Relaxed surfaces of HfInCu4 (F-43m)

Miller indices refer to the conventional cell with roughly a = 7.0 Å. A slab's termination, or an adsorbate's site, needn't be the most stable one. Unless it was free, the lattice is the bulk crystal's, which may come from another functional.

A (111) slab (8 Cu, 2 Hf and 2 In atoms), relaxed in RPBE with the first 6 atoms held:
12
Lattice="5.0683 0 0 -2.5341 4.3892 0 0 0 21.7225" pbc="T T F"
Cu -1.262 2.198 10.084
Cu 1.262 2.198 10.084
Cu 0 4.383 10.084
In 0 0 11.638
Cu 2.534 1.463 12.162
Hf 0 2.926 12.673
In 2.534 1.463 7.483
Cu 0 2.926 7.913
Hf 0 0 8.555
Cu 1.257 0.726 14.168
Cu 3.811 0.726 14.168
Cu 2.534 2.938 14.168

A (111) slab (8 Cu, 2 Hf and 2 In atoms), relaxed in RPBE with the first 6 atoms held:
12
Lattice="5.0683 0 0 -2.5341 4.3892 0 0 0 21.7225" pbc="T T F"
In 2.534 1.463 6.233
Cu 0 2.926 6.663
Hf 0 0 7.305
Cu -1.262 2.198 8.834
Cu 1.262 2.198 8.834
Cu 0 4.383 8.834
In 0 0 10.363
Cu 2.534 1.463 10.921
Hf 0 2.926 11.545
Cu 1.257 0.726 12.948
Cu 3.812 0.726 12.948
Cu 2.534 2.938 12.948

A (111) slab with Cl added as an adsorbate (1 Cl, 8 Cu, 2 Hf and 2 In atoms), relaxed in RPBE with the first 6 atoms held:
13
Lattice="5.0683 0 0 -2.5341 4.3892 0 0 0 21.7225" pbc="T T F"
Cu 1.257 0.726 6.305
Cu 3.811 0.726 6.305
Cu 2.534 2.938 6.305
Hf 0 2.926 7.8
Cu 2.534 1.463 8.311
In 0 0 8.834
Cu -1.25 2.206 10.336
Cu 1.248 2.206 10.335
Cu -0.001 4.37 10.336
Hf 5.066 0.002 12.329
Cu -0.002 2.928 12.442
In 2.532 1.465 12.754
Cl 5.065 0.003 14.726

A (111) slab with Cl added as an adsorbate (1 Cl, 8 Cu, 2 Hf and 2 In atoms), relaxed in RPBE with the first 6 atoms held:
13
Lattice="5.0683 0 0 -2.5341 4.3892 0 0 0 21.7225" pbc="T T F"
In 2.534 1.463 6.233
Cu 0 2.926 6.663
Hf 0 0 7.305
Cu -1.262 2.198 8.834
Cu 1.262 2.198 8.834
Cu 0 4.383 8.834
In 0.001 0 10.359
Cu 2.534 1.463 10.957
Hf -0.001 2.926 11.412
Cu 1.268 0.732 12.928
Cu 3.802 0.732 12.927
Cu 2.535 2.926 12.927
Cl 0 0 14.826

A (111) slab with Cl added as an adsorbate (1 Cl, 8 Cu, 2 Hf and 2 In atoms), relaxed in RPBE with the first 6 atoms held:
13
Lattice="5.0683 0 0 -2.5341 4.3892 0 0 0 21.7225" pbc="T T F"
In 2.534 1.463 6.233
Cu 0 2.926 6.663
Hf 0 0 7.305
Cu -1.262 2.198 8.834
Cu 1.262 2.198 8.834
Cu 0 4.383 8.834
In 0 0 10.372
Cu 2.501 1.482 10.905
Hf 0.016 2.917 11.56
Cu 1.153 0.814 12.898
Cu 3.723 0.776 12.913
Cu 2.406 2.984 12.898
Cl -0.775 3.374 14.337

A (111) slab with OH added as an adsorbate (8 Cu, 1 H, 2 Hf, 2 In and 1 O atoms), relaxed in RPBE with the first 6 atoms held:
14
Lattice="5.0683 0 0 -2.5341 4.3892 0 0 0 21.7225" pbc="T T F"
Cu 1.257 0.726 6.305
Cu 3.811 0.726 6.305
Cu 2.534 2.938 6.305
Hf 0 2.926 7.8
Cu 2.534 1.463 8.311
In 0 0 8.834
Cu -1.246 2.202 10.323
Cu 1.245 2.202 10.323
Cu 0 4.368 10.333
Cu -0.001 2.928 12.439
Hf -0.001 0.019 12.544
In 2.533 1.479 12.712
O -0.001 0.034 14.489
H 0.01 0.755 15.133

A (111) slab with OH added as an adsorbate (8 Cu, 1 H, 2 Hf, 2 In and 1 O atoms), relaxed in RPBE with the first 6 atoms held:
14
Lattice="5.0683 0 0 -2.5341 4.3892 0 0 0 21.7225" pbc="T T F"
In 2.534 1.463 6.233
Cu 0 2.926 6.663
Hf 0 0 7.305
Cu -1.262 2.198 8.834
Cu 1.262 2.198 8.834
Cu 0 4.383 8.834
In 2.534 4.38 10.387
Cu 2.535 1.428 10.904
Hf 0.001 2.933 11.713
Cu 2.534 2.869 12.899
Cu 1.311 0.586 12.952
Cu 3.755 0.584 12.953
O -0.003 2.083 13.678
H 0.001 2.618 14.488
